Relaxed structures: P63/mmc AuSn(10-11) on P-3m1 MgI2(0001)

5 cells of AuSn(10-11) on 10 of MgI2(0001), with [2-1-1-3] along [1-100]; the film is strained by +2.5% and +0.1% in the plane and −1.5% along its normal. The learned potential PET-MAD placed the film on the substrate, for up to three pairs of terminations. DFT then relaxed up to 6 Å on each side of the interface, with the rest of the substrate held and the rest of the film rigid, and the same atoms of each slab alone.

The interface (40 Au, 60 I, 30 Mg and 40 Sn atoms), relaxed in r2SCAN+rVV10:
170
Lattice="0 7.1972 0 -20.7766 0 0 0 0 44.8" pbc="T T F"
I -18.702 1.196 7.268
I -14.547 1.196 7.268
I -10.391 1.196 7.268
I -6.236 1.196 7.268
I -2.08 1.196 7.268
I -16.624 4.794 7.268
I -12.469 4.794 7.268
I -8.313 4.794 7.268
I -4.158 4.794 7.268
I -0.003 4.794 7.268
Mg -18.704 3.593 8.922
Mg -14.549 3.593 8.922
Mg -10.393 3.593 8.922
Mg -6.238 3.593 8.922
Mg -2.083 3.593 8.922
Mg -16.626 7.192 8.922
Mg -12.471 7.192 8.922
Mg -8.316 7.192 8.922
Mg -4.16 7.192 8.922
Mg -0.005 7.192 8.922
I -16.626 2.395 10.583
I -12.471 2.395 10.583
I -8.316 2.395 10.583
I -4.16 2.395 10.583
I -0.005 2.395 10.583
I -18.704 5.993 10.583
I -14.549 5.993 10.583
I -10.393 5.993 10.583
I -6.238 5.993 10.583
I -2.083 5.993 10.583
I -18.699 1.2 14.103
I -14.544 1.2 14.103
I -10.388 1.2 14.103
I -6.233 1.2 14.103
I -2.078 1.2 14.103
I -16.621 4.798 14.103
I -12.466 4.798 14.103
I -8.311 4.798 14.103
I -4.155 4.798 14.103
I 0 4.798 14.103
Mg -16.621 0 15.768
Mg -12.466 0 15.768
Mg -8.311 0 15.768
Mg -4.155 0 15.768
Mg 0 0 15.768
Mg -18.699 3.599 15.768
Mg -14.544 3.599 15.768
Mg -10.388 3.599 15.768
Mg -6.233 3.599 15.768
Mg -2.078 3.599 15.768
I -16.621 2.399 17.434
I -12.466 2.399 17.434
I -8.311 2.399 17.434
I -4.155 2.399 17.434
I 0 2.399 17.434
I -18.699 5.998 17.434
I -14.544 5.998 17.434
I -10.388 5.998 17.434
I -6.233 5.998 17.434
I -2.078 5.998 17.434
I -18.675 1.182 20.851
I -14.479 1.21 20.894
I -2.071 1.192 20.904
I -20.763 4.777 20.883
I -16.594 4.803 20.869
I -12.419 4.82 20.922
I -4.127 4.79 20.944
I -10.336 1.216 20.969
I -6.205 1.2 20.972
I -8.271 4.805 20.976
Mg -16.564 0.012 22.512
Mg -18.691 3.572 22.518
Mg -14.531 3.627 22.546
Mg -20.745 7.194 22.523
Mg -12.419 0.006 22.604
Mg -10.364 3.627 22.619
Mg -6.18 3.595 22.643
Mg -2.052 3.571 22.591
Mg -4.112 7.192 22.619
Mg -8.261 7.193 22.657
I -20.736 2.365 24.217
I -16.628 2.395 24.169
I -12.482 2.439 24.25
I -18.65 5.987 24.18
I -14.532 6.007 24.241
I -1.983 5.992 24.235
I -8.285 2.41 24.316
I -4.105 2.385 24.303
I -10.361 6.018 24.307
I -6.154 5.984 24.303
Au -19.511 5.705 27.135
Au -7.057 1.362 27.186
Au -2.901 7.11 27.244
Au -11.197 2.77 27.252
Au -15.369 4.255 27.27
Sn -16.068 1.829 27.933
Sn -20.224 3.307 27.926
Sn -3.629 4.683 27.908
Sn -7.759 6.149 27.921
Sn -11.907 0.357 27.966
Au -18.69 1.006 28.148
Au -2.055 2.419 28.15
Au -6.235 3.855 28.157
Au -10.36 5.27 28.165
Au -14.539 6.748 28.197
Sn -0.502 0.047 28.473
Sn -4.688 1.485 28.474
Sn -8.831 2.907 28.524
Sn -12.979 4.378 28.503
Sn -17.172 5.829 28.505
Au -9.592 0.267 29.782
Au -13.75 1.745 29.777
Au -17.918 3.187 29.766
Au -1.323 4.621 29.76
Au -5.455 6.039 29.771
Sn -18.675 0.762 31.068
Sn -2.054 2.196 31.073
Sn -6.209 3.626 31.082
Sn -10.369 5.054 31.084
Sn -14.524 6.509 31.084
Au -4.698 1.159 31.261
Au -8.859 2.586 31.299
Au -13.014 4.035 31.288
Au -17.175 5.478 31.289
Au -0.539 6.922 31.259
Sn -19.834 4.423 31.443
Sn -7.343 0.103 31.461
Sn -11.505 1.535 31.456
Sn -15.667 2.988 31.456
Sn -3.201 5.871 31.457
Au -16.415 0.546 32.814
Au -20.57 1.986 32.814
Au -3.949 3.425 32.814
Au -8.104 4.865 32.814
Au -12.26 6.304 32.814
Sn -4.668 0.993 34.187
Sn -8.823 2.433 34.187
Sn -12.979 3.872 34.187
Sn -17.134 5.312 34.187
Sn -0.513 6.751 34.187
Au -11.498 1.384 34.36
Au -15.654 2.824 34.36
Au -19.809 4.263 34.36
Au -3.188 5.703 34.36
Au -7.343 7.142 34.36
Sn -14.168 0.351 34.53
Sn -18.323 1.79 34.53
Sn -1.702 3.23 34.53
Sn -5.857 4.669 34.53
Sn -10.012 6.108 34.53
Au -2.417 0.807 35.932
Au -6.572 2.247 35.932
Au -10.727 3.686 35.932
Au -14.882 5.126 35.932
Au -19.038 6.565 35.932
Sn -11.396 1.234 37.236
Sn -15.551 2.674 37.236
Sn -19.706 4.113 37.236
Sn -3.085 5.553 37.236
Sn -7.24 6.992 37.236
Au -13.992 0.424 37.307
Au -18.147 1.863 37.307
Au -1.526 3.303 37.307
Au -5.681 4.742 37.307
Au -9.836 6.181 37.307
Sn -0.075 0.833 37.584
Sn -4.231 2.272 37.584
Sn -8.386 3.712 37.584
Sn -12.541 5.151 37.584
Sn -16.697 6.59 37.584

The strained slab of P63/mmc AuSn(10-11) alone (40 Au and 40 Sn atoms), relaxed in r2SCAN+rVV10:
80
Lattice="0 7.1972 0 -20.7766 0 0 0 0 24" pbc="T T F"
Au -7.084 1.334 6.936
Au -11.24 2.773 6.936
Au -15.395 4.213 6.936
Au -19.55 5.652 6.935
Au -2.929 7.092 6.935
Sn -11.955 0.323 7.415
Sn -16.11 1.762 7.414
Sn -20.266 3.202 7.414
Sn -3.644 4.641 7.415
Sn -7.8 6.08 7.415
Au -18.712 0.969 7.804
Au -2.09 2.408 7.804
Au -6.246 3.847 7.804
Au -10.401 5.287 7.804
Au -14.556 6.726 7.804
Sn -0.546 0.058 8.157
Sn -4.701 1.497 8.157
Sn -8.857 2.936 8.157
Sn -13.012 4.376 8.157
Sn -17.168 5.815 8.157
Au -9.61 0.299 9.344
Au -13.765 1.739 9.344
Au -17.921 3.178 9.344
Au -1.3 4.618 9.344
Au -5.455 6.057 9.344
Sn -18.695 0.758 10.695
Sn -2.074 2.197 10.695
Sn -6.229 3.637 10.695
Sn -10.384 5.076 10.695
Sn -14.54 6.515 10.695
Au -4.718 1.125 10.937
Au -8.874 2.564 10.937
Au -13.029 4.004 10.937
Au -17.184 5.443 10.937
Au -0.563 6.883 10.937
Sn -7.372 0.077 11.053
Sn -11.528 1.516 11.053
Sn -15.683 2.955 11.053
Sn -19.838 4.395 11.053
Sn -3.217 5.834 11.053
Au -16.444 0.548 12.432
Au -20.599 1.988 12.432
Au -3.978 3.427 12.432
Au -8.133 4.867 12.432
Au -12.289 6.306 12.432
Sn -4.697 0.995 13.805
Sn -8.852 2.435 13.805
Sn -13.008 3.874 13.805
Sn -17.163 5.314 13.805
Sn -0.541 6.753 13.805
Au -11.527 1.386 13.978
Au -15.683 2.826 13.978
Au -19.838 4.265 13.978
Au -3.217 5.705 13.978
Au -7.372 7.144 13.978
Sn -14.196 0.353 14.148
Sn -18.352 1.792 14.148
Sn -1.73 3.232 14.148
Sn -5.886 4.671 14.148
Sn -10.041 6.111 14.148
Au -2.445 0.81 15.55
Au -6.601 2.249 15.55
Au -10.756 3.688 15.55
Au -14.911 5.128 15.55
Au -19.067 6.567 15.55
Au -14.021 0.426 16.925
Sn -11.425 1.236 16.854
Au -18.176 1.865 16.925
Sn -15.58 2.676 16.854
Au -1.554 3.305 16.925
Sn -19.735 4.115 16.854
Au -5.71 4.744 16.925
Sn -3.114 5.555 16.854
Au -9.865 6.183 16.925
Sn -7.269 6.994 16.854
Sn -0.104 0.835 17.202
Sn -4.26 2.274 17.202
Sn -8.415 3.714 17.202
Sn -12.57 5.153 17.202
Sn -16.726 6.592 17.202

The interface (40 Au, 60 I, 30 Mg and 40 Sn atoms), relaxed in r2SCAN+rVV10:
170
Lattice="0 7.1972 0 -20.7766 0 0 0 0 44.8" pbc="T T F"
I -18.702 1.196 7.051
I -14.547 1.196 7.051
I -10.391 1.196 7.051
I -6.236 1.196 7.051
I -2.08 1.196 7.051
I -16.624 4.794 7.051
I -12.469 4.794 7.051
I -8.313 4.794 7.051
I -4.158 4.794 7.051
I -0.003 4.794 7.051
Mg -18.704 3.593 8.705
Mg -14.549 3.593 8.705
Mg -10.393 3.593 8.705
Mg -6.238 3.593 8.705
Mg -2.083 3.593 8.705
Mg -16.626 7.192 8.705
Mg -12.471 7.192 8.705
Mg -8.316 7.192 8.705
Mg -4.16 7.192 8.705
Mg -0.005 7.192 8.705
I -16.626 2.395 10.366
I -12.471 2.395 10.366
I -8.316 2.395 10.366
I -4.16 2.395 10.366
I -0.005 2.395 10.366
I -18.704 5.993 10.366
I -14.549 5.993 10.366
I -10.393 5.993 10.366
I -6.238 5.993 10.366
I -2.083 5.993 10.366
I -18.699 1.2 13.886
I -14.544 1.2 13.886
I -10.388 1.2 13.886
I -6.233 1.2 13.886
I -2.078 1.2 13.886
I -16.621 4.798 13.886
I -12.466 4.798 13.886
I -8.311 4.798 13.886
I -4.155 4.798 13.886
I 0 4.798 13.886
Mg -16.621 0 15.552
Mg -12.466 0 15.552
Mg -8.311 0 15.552
Mg -4.155 0 15.552
Mg 0 0 15.552
Mg -18.699 3.599 15.552
Mg -14.544 3.599 15.552
Mg -10.388 3.599 15.552
Mg -6.233 3.599 15.552
Mg -2.078 3.599 15.552
I -16.621 2.399 17.217
I -12.466 2.399 17.217
I -8.311 2.399 17.217
I -4.155 2.399 17.217
I 0 2.399 17.217
I -18.699 5.998 17.217
I -14.544 5.998 17.217
I -10.388 5.998 17.217
I -6.233 5.998 17.217
I -2.078 5.998 17.217
I -2.077 1.202 20.643
I -18.675 1.215 20.67
I -14.528 1.209 20.722
I -10.391 1.202 20.717
I -6.247 1.193 20.67
I -20.763 4.806 20.661
I -16.611 4.815 20.703
I -12.468 4.805 20.72
I -8.326 4.789 20.694
I -4.159 4.787 20.656
Mg -20.758 0.026 22.301
Mg -4.159 0.001 22.305
Mg -18.7 3.616 22.344
Mg -6.236 3.579 22.334
Mg -2.076 3.587 22.308
Mg -16.61 0.012 22.368
Mg -12.463 0.001 22.397
Mg -14.542 3.614 22.385
Mg -10.383 3.596 22.385
Mg -8.31 7.192 22.363
I -2.064 6.006 23.946
I -16.64 2.417 24.024
I -4.145 2.383 23.998
I -0.005 2.413 23.987
I -18.71 6.034 24.014
I -10.378 5.997 24.039
I -6.212 5.965 23.979
I -12.461 2.412 24.059
I -8.285 2.387 24.054
I -14.551 6.002 24.066
Sn -10.419 1.54 27.425
Sn -14.551 2.999 27.434
Sn -6.288 0.176 27.461
Sn -18.755 4.39 27.473
Sn -2.12 5.846 27.553
Au -13.036 0.421 27.699
Au -17.207 1.843 27.701
Au -0.599 3.277 27.708
Sn -7.322 3.96 27.731
Au -4.741 4.769 27.71
Au -8.872 6.204 27.696
Sn -19.801 1.041 27.753
Sn -3.199 2.513 27.753
Sn -11.468 5.39 27.78
Sn -15.628 6.83 27.785
Au -12.244 2.978 29.039
Au -16.404 4.416 29.018
Au -3.975 0.125 29.074
Au -8.125 1.583 29.066
Au -20.547 5.853 29.081
Sn -13.011 0.605 30.476
Sn -17.154 2.047 30.472
Sn -0.543 3.474 30.485
Sn -4.704 4.93 30.486
Sn -8.86 6.377 30.47
Au -19.798 1.021 30.611
Au -3.199 2.473 30.611
Au -7.357 3.929 30.599
Au -11.515 5.34 30.625
Au -15.655 6.768 30.63
Sn -5.855 1.421 30.798
Sn -9.999 2.853 30.8
Sn -14.146 4.263 30.778
Sn -18.284 5.702 30.789
Sn -1.679 7.171 30.801
Au -10.754 0.396 32.202
Au -14.909 1.836 32.202
Au -19.064 3.275 32.202
Au -2.443 4.714 32.202
Au -6.599 6.154 32.202
Sn -19.811 0.821 33.519
Sn -3.19 2.26 33.519
Sn -7.345 3.699 33.519
Sn -11.501 5.139 33.519
Sn -15.656 6.578 33.519
Au -5.86 1.21 33.742
Au -10.015 2.65 33.742
Au -14.17 4.089 33.742
Au -18.326 5.529 33.742
Au -1.704 6.968 33.742
Sn -8.514 0.189 33.924
Sn -12.67 1.628 33.924
Sn -16.825 3.068 33.924
Sn -0.204 4.507 33.924
Sn -4.359 5.946 33.924
Au -17.563 0.631 35.224
Au -0.942 2.07 35.224
Au -5.097 3.51 35.224
Au -9.253 4.949 35.224
Au -13.408 6.389 35.224
Sn -5.899 0.932 36.508
Sn -10.054 2.371 36.508
Sn -14.21 3.811 36.508
Sn -18.365 5.25 36.508
Sn -1.744 6.69 36.508
Au -12.701 1.409 36.824
Au -16.857 2.849 36.824
Au -0.235 4.288 36.824
Au -4.391 5.727 36.824
Au -8.546 7.167 36.824
Sn -15.314 0.54 37.089
Sn -19.47 1.979 37.089
Sn -2.848 3.419 37.089
Sn -7.004 4.858 37.089
Sn -11.159 6.298 37.089
Au -3.554 1.002 37.838
Au -7.709 2.441 37.838
Au -11.864 3.88 37.838
Au -16.02 5.32 37.838
Au -20.175 6.759 37.838

The strained slab of P63/mmc AuSn(10-11) alone (40 Au and 40 Sn atoms), relaxed in r2SCAN+rVV10:
80
Lattice="0 7.1972 0 -20.7766 0 0 0 0 24" pbc="T T F"
Sn -6.257 0.106 6.779
Sn -10.412 1.546 6.779
Sn -14.568 2.985 6.779
Sn -18.723 4.425 6.779
Sn -2.102 5.864 6.779
Au -13.086 0.468 7.079
Sn -19.831 1.114 7.136
Au -17.242 1.907 7.079
Sn -3.21 2.554 7.136
Au -0.62 3.346 7.079
Sn -7.366 3.993 7.136
Au -4.776 4.785 7.079
Sn -11.521 5.433 7.136
Au -8.931 6.225 7.079
Sn -15.676 6.872 7.136
Au -3.906 0.113 8.386
Au -8.061 1.553 8.386
Au -12.217 2.992 8.386
Au -16.372 4.432 8.386
Au -20.527 5.871 8.386
Sn -12.916 0.585 9.838
Sn -17.071 2.024 9.838
Sn -0.45 3.464 9.838
Sn -4.605 4.903 9.838
Sn -8.76 6.343 9.838
Au -19.747 1.002 9.984
Au -3.125 2.441 9.984
Au -7.281 3.88 9.984
Au -11.436 5.32 9.984
Au -15.591 6.759 9.984
Sn -5.786 1.382 10.135
Sn -9.941 2.822 10.135
Sn -14.096 4.261 10.135
Sn -18.252 5.701 10.135
Sn -1.63 7.14 10.135
Au -10.647 0.368 11.559
Au -14.802 1.807 11.559
Au -18.958 3.247 11.559
Au -2.336 4.686 11.559
Au -6.492 6.126 11.559
Sn -19.704 0.792 12.875
Sn -3.083 2.232 12.875
Sn -7.239 3.671 12.875
Sn -11.394 5.111 12.875
Sn -15.549 6.55 12.875
Au -5.753 1.182 13.098
Au -9.908 2.622 13.098
Au -14.063 4.061 13.098
Au -18.219 5.5 13.098
Au -1.597 6.94 13.098
Sn -8.407 0.16 13.28
Sn -12.563 1.6 13.28
Sn -16.718 3.039 13.28
Sn -0.097 4.479 13.28
Sn -4.252 5.918 13.28
Au -17.456 0.603 14.581
Au -0.835 2.042 14.581
Au -4.99 3.481 14.581
Au -9.146 4.921 14.581
Au -13.301 6.36 14.581
Sn -5.792 0.903 15.864
Sn -9.947 2.343 15.864
Sn -14.103 3.782 15.864
Sn -18.258 5.222 15.864
Sn -1.637 6.661 15.864
Au -12.594 1.381 16.18
Au -16.75 2.82 16.18
Au -0.128 4.26 16.18
Au -4.284 5.699 16.18
Au -8.439 7.138 16.18
Sn -15.207 0.511 16.445
Sn -19.363 1.951 16.445
Sn -2.741 3.39 16.445
Sn -6.897 4.83 16.445
Sn -11.052 6.269 16.445
Au -3.447 0.973 17.195
Au -7.602 2.413 17.195
Au -11.758 3.852 17.195
Au -15.913 5.292 17.195
Au -20.068 6.731 17.195
